Relaxed point defects in SiAl2Ru3 (Cmmm)

Each is one defect in a periodic cell, named by the atoms that it adds and removes. Nearby atoms may have rearranged, and its site needn't be the most stable one. Unless it was free, the lattice is the bulk crystal's, which may come from another functional.

One Ru vacancy (Al24Ru35Si12), relaxed in r2SCAN:
71
Lattice="6.2756 -6.2565 -5.9031 -6.2756 -6.2565 -5.9031 -6.2756 6.2565 -5.9031" pbc="T T T"
Al -8.359 -4.136 -14.764
Al -4.184 -4.123 -14.726
Ru -2.093 -8.26 -13.278
Ru -4.184 -6.257 -13.292
Ru -6.274 -4.253 -13.278
Ru -2.093 -4.253 -13.278
Ru -8.369 -2.003 -13.286
Ru -4.184 -1.99 -13.28
Al -2.083 -10.393 -11.8
Al 0.002 -8.4 -11.798
Si -2.082 -6.257 -11.799
Al -8.37 -4.114 -11.798
Al -4.184 -4.13 -11.802
Al 0.002 -4.114 -11.798
Al -6.284 -2.12 -11.8
Al -2.083 -2.12 -11.8
Si -4.184 0 -11.784
Ru 0.055 -10.598 -10.33
Ru -2.083 -8.265 -10.33
Ru -4.184 -6.257 -10.33
Ru 0.01 -6.257 -10.33
Ru -6.284 -4.249 -10.33
Ru -2.083 -4.249 -10.33
Ru -4.184 -2.014 -10.33
Ru -8.423 -1.915 -10.33
Ru 0.055 -1.915 -10.33
Ru -6.264 0 -10.33
Ru -2.104 0 -10.33
Al 0.002 -8.4 -8.862
Si -2.082 -6.257 -8.862
Si 2.092 -6.257 -8.895
Al -8.37 -4.114 -8.862
Al -4.184 -4.13 -8.858
Al 0.002 -4.114 -8.862
Al -6.284 -2.12 -8.861
Al -2.083 -2.12 -8.861
Si -4.184 0 -8.877
Al -6.284 2.12 -8.861
Al 2.092 -2.134 -8.823
Si -8.265 0 -8.773
Si -0.102 0 -8.773
Ru -4.184 -6.257 -7.369
Ru 0.026 -6.257 -7.397
Ru 4.158 -6.257 -7.397
Ru -6.274 -4.253 -7.383
Ru -2.093 -4.253 -7.383
Ru 2.092 -4.266 -7.377
Ru -4.184 -1.99 -7.381
Ru 0.001 -2.003 -7.375
Ru -6.25 0 -7.361
Ru -2.117 0 -7.361
Ru -4.184 1.99 -7.381
Ru -6.274 4.253 -7.383
Si -1.99 -6.257 -5.985
Si 6.173 -6.257 -5.985
Al -4.184 -4.123 -5.935
Al -0.009 -4.136 -5.897
Al -2.094 -2.143 -5.895
Al 2.092 -2.127 -5.899
Si -4.184 0 -5.863
Si -0.01 0 -5.896
Al -4.184 4.123 -5.935
Ru -2.147 -4.342 -4.427
Ru 2.092 -4.242 -4.427
Ru -4.184 -2.039 -4.427
Ru -0.009 -2.008 -4.427
Ru -2.102 0 -4.427
Ru -4.184 2.039 -4.427
Al -2.094 -2.143 -2.959
Al 2.092 -2.127 -2.955
Si -0.01 0 -2.959

One Al vacancy (Al23Ru36Si12), relaxed in r2SCAN:
71
Lattice="6.2756 -6.2565 -5.9031 -6.2756 -6.2565 -5.9031 -6.2756 6.2565 -5.9031" pbc="T T T"
Si -6.276 -6.232 -14.782
Al -8.363 -4.125 -14.768
Al -4.188 -4.125 -14.768
Ru -2.054 -8.245 -13.251
Ru -4.179 -6.26 -13.287
Ru -6.276 -4.265 -13.274
Ru -2.091 -4.252 -13.286
Ru -8.366 -2.004 -13.28
Ru -4.186 -2.004 -13.28
Al -2.081 -10.378 -11.806
Si -2.074 -6.249 -11.806
Al -8.373 -4.136 -11.806
Al -4.179 -4.136 -11.806
Al -6.276 -2.131 -11.806
Al -2.085 -2.129 -11.806
Ru -2.054 -8.245 -10.362
Ru 0 -10.51 -10.343
Ru -4.179 -6.26 -10.326
Ru 0 -6.285 -10.344
Ru -6.276 -4.265 -10.338
Ru -2.091 -4.252 -10.326
Ru -8.366 -2.004 -10.332
Ru -4.186 -2.004 -10.332
Ru 0 -2.002 -10.321
Ru -10.455 -0.006 -10.331
Ru -6.276 -0.003 -10.332
Ru -2.096 -0.006 -10.331
Al 0 -8.395 -8.861
Si -2.095 -6.257 -8.853
Si 2.095 -6.257 -8.853
Al 0 -4.148 -8.862
Si -8.37 -0.001 -8.856
Si -4.181 -0.001 -8.856
Si -6.276 -6.232 -8.83
Al -8.363 -4.125 -8.845
Al -4.188 -4.125 -8.845
Al -6.276 -2.139 -8.848
Al -2.118 -2.126 -8.836
Al 2.118 -2.126 -8.836
Al -6.276 2.108 -8.847
Ru -4.179 -6.263 -7.379
Ru 0 -6.26 -7.377
Ru 4.179 -6.263 -7.379
Ru -6.276 -4.253 -7.366
Ru -2.089 -4.257 -7.378
Ru 2.089 -4.257 -7.378
Ru 0 -1.995 -7.388
Ru -6.276 -0.029 -7.365
Ru -2.097 -0.003 -7.384
Ru -4.185 2.004 -7.383
Ru -6.276 4.254 -7.388
Ru -4.221 -1.989 -7.348
Si -2.094 -6.255 -5.903
Si 2.094 -6.255 -5.903
Al -4.195 -4.122 -5.903
Al 0 -4.122 -5.903
Al -2.09 -2.125 -5.903
Al 2.09 -2.125 -5.903
Si -4.201 0.008 -5.903
Si 0 -0.012 -5.903
Al -6.276 2.124 -5.903
Al -4.19 4.128 -5.903
Si -6.276 6.247 -5.903
Ru -4.221 -1.989 -4.459
Ru -2.089 -4.257 -4.428
Ru 2.089 -4.257 -4.428
Ru 0 -1.995 -4.418
Ru -2.097 -0.003 -4.423
Ru -4.185 2.004 -4.423
Al -2.118 -2.126 -2.971
Al 2.118 -2.126 -2.971

One Si vacancy (Al24Ru36Si11), relaxed in r2SCAN:
71
Lattice="6.2756 -6.2565 -5.9031 -6.2756 -6.2565 -5.9031 -6.2756 6.2565 -5.9031" pbc="T T T"
Al -8.369 -4.125 -14.752
Al -4.183 -4.125 -14.752
Ru -2.091 -8.259 -13.28
Ru -4.178 -6.257 -13.268
Ru -6.276 -4.265 -13.277
Ru -2.091 -4.254 -13.28
Ru -8.36 -2.007 -13.283
Ru -4.192 -2.007 -13.283
Al -2.088 -10.416 -11.806
Si -2.08 -6.257 -11.806
Al -8.371 -4.125 -11.806
Al -4.18 -4.125 -11.806
Al -6.276 -2.124 -11.806
Al -2.088 -2.097 -11.806
Ru 0 -10.547 -10.342
Ru -2.091 -8.259 -10.332
Ru -4.178 -6.257 -10.344
Ru 0 -6.257 -10.323
Ru -6.276 -4.265 -10.335
Ru -2.091 -4.254 -10.332
Ru -8.36 -2.007 -10.33
Ru -4.192 -2.007 -10.33
Ru 0 -1.966 -10.342
Ru -10.431 0 -10.299
Ru -6.276 0 -10.32
Ru -2.12 0 -10.299
Al 0 -8.415 -8.874
Al -8.369 -4.125 -8.86
Al -4.183 -4.125 -8.86
Al 0 -4.098 -8.874
Si -8.382 0 -8.862
Si -4.169 0 -8.862
Si 0 0 -8.896
Si -2.106 -6.257 -8.848
Si 2.106 -6.257 -8.848
Al -6.276 -2.158 -8.835
Al -2.093 -2.132 -8.849
Al 2.093 -2.132 -8.849
Al -6.276 2.158 -8.835
Ru -4.156 -6.257 -7.411
Ru 0 -6.257 -7.389
Ru 4.156 -6.257 -7.411
Ru -6.276 -4.291 -7.367
Ru -2.084 -4.25 -7.379
Ru 2.084 -4.25 -7.379
Ru -4.185 -2.003 -7.377
Ru 0 -1.992 -7.374
Ru -6.276 0 -7.386
Ru -2.097 0 -7.365
Ru -4.185 2.003 -7.377
Ru -6.276 4.291 -7.367
Si -2.086 -6.257 -5.903
Si 2.086 -6.257 -5.903
Al -4.188 -4.16 -5.903
Al 0 -4.133 -5.903
Al -6.276 -2.132 -5.903
Al -2.095 -2.131 -5.903
Al 2.095 -2.131 -5.903
Si -4.195 0 -5.903
Si 0 0 -5.903
Al -6.276 2.132 -5.903
Al -4.188 4.16 -5.903
Ru -2.084 -4.25 -4.427
Ru 2.084 -4.25 -4.427
Ru -4.185 -2.003 -4.429
Ru 0 -1.992 -4.432
Ru -2.097 0 -4.441
Ru -4.185 2.003 -4.429
Al -2.093 -2.132 -2.957
Al 2.093 -2.132 -2.957
Si 0 0 -2.91
